Relaxed crystal structures

LaPd2Al3 (P6/mmm), relaxed in PBEsol:
{"group": "P6/mmm", "cell": {"a": 5.465, "c": 4.225}, "sites": [["La", "1a", 0, 0, 0], ["Pd", "2c", "1/3", "2/3", 0], ["Al", "3g", 0.5, 0, 0.5]]}

LuPd2Al3 (P6/mmm), relaxed in r2SCAN:
{"group": "P6/mmm", "cell": {"a": 9.203, "c": 4.218}, "sites": [["Lu", "1a", 0, 0, 0], ["Lu", "2d", "1/3", "2/3", 0.5], ["Pd", "6l", 0.1844, 0.3688, 0], ["Al", "3f", 0.5, 0, 0], ["Al", "6k", 0.3023, 0, 0.5]]}

ScPd2Al3 (P6/mmm), relaxed in r2SCAN:
{"group": "P6/mmm", "cell": {"a": 9.096, "c": 4.21}, "sites": [["Sc", "1a", 0, 0, 0], ["Sc", "2d", "1/3", "2/3", 0.5], ["Pd", "6l", 0.1831, 0.3662, 0], ["Al", "3f", 0.5, 0, 0], ["Al", "6k", 0.3041, 0, 0.5]]}

LaPt2Al3 (P6/mmm), relaxed in r2SCAN:
{"group": "P6/mmm", "cell": {"a": 5.544, "c": 4.188}, "sites": [["La", "1a", 0, 0, 0], ["Pt", "2c", "1/3", "2/3", 0], ["Al", "3g", 0.5, 0, 0.5]]}

LaPt2Al3 (C2/m), relaxed in r2SCAN:
{"group": "C2/m", "cell": {"a": 16.635, "b": 4.224, "c": 10.181, "beta": 107.72}, "sites": [["La", "2a", 0, 0, 0], ["La", "4i", 0.8431, 0, 0.2927], ["Pt", "4i", 0.4776, 0, 0.2238], ["Pt", "4i", 0.1969, 0, 0.1278], ["Pt", "4i", 0.3606, 0, 0.5512], ["Al", "2d", 0, 0.5, 0.5], ["Al", "4i", 0.3261, 0, 0.0329], ["Al", "4i", 0.2151, 0, 0.3934], ["Al", "4i", 0.6328, 0, 0.2051], ["Al", "4i", 0.0448, 0, 0.3601]]}

AcPt2Al3 (C2/m), relaxed in r2SCAN:
{"group": "C2/m", "cell": {"a": 16.834, "b": 4.256, "c": 10.353, "beta": 107.38}, "sites": [["Ac", "2a", 0, 0, 0], ["Ac", "4i", 0.8448, 0, 0.2904], ["Pt", "4i", 0.4803, 0, 0.227], ["Pt", "4i", 0.1972, 0, 0.1294], ["Pt", "4i", 0.3604, 0, 0.5517], ["Al", "2d", 0, 0.5, 0.5], ["Al", "4i", 0.3235, 0, 0.0273], ["Al", "4i", 0.2156, 0, 0.3959], ["Al", "4i", 0.6354, 0, 0.2095], ["Al", "4i", 0.0478, 0, 0.364]]}

LaPt2Al3 (C2/m), relaxed in LDA:
{"group": "C2/m", "cell": {"a": 16.417, "b": 4.183, "c": 10.018, "beta": 108.03}, "sites": [["La", "2a", 0, 0, 0], ["La", "4i", 0.842, 0, 0.293], ["Pt", "4i", 0.4766, 0, 0.2224], ["Pt", "4i", 0.1959, 0, 0.1264], ["Pt", "4i", 0.361, 0, 0.5512], ["Al", "2d", 0, 0.5, 0.5], ["Al", "4i", 0.3259, 0, 0.0352], ["Al", "4i", 0.2147, 0, 0.3925], ["Al", "4i", 0.6316, 0, 0.2026], ["Al", "4i", 0.0435, 0, 0.3592]]}

LaPt2Al3 (P6/mmm), relaxed in LDA:
{"group": "P6/mmm", "cell": {"a": 5.472, "c": 4.13}, "sites": [["La", "1a", 0, 0, 0], ["Pt", "2c", "1/3", "2/3", 0], ["Al", "3g", 0.5, 0, 0.5]]}
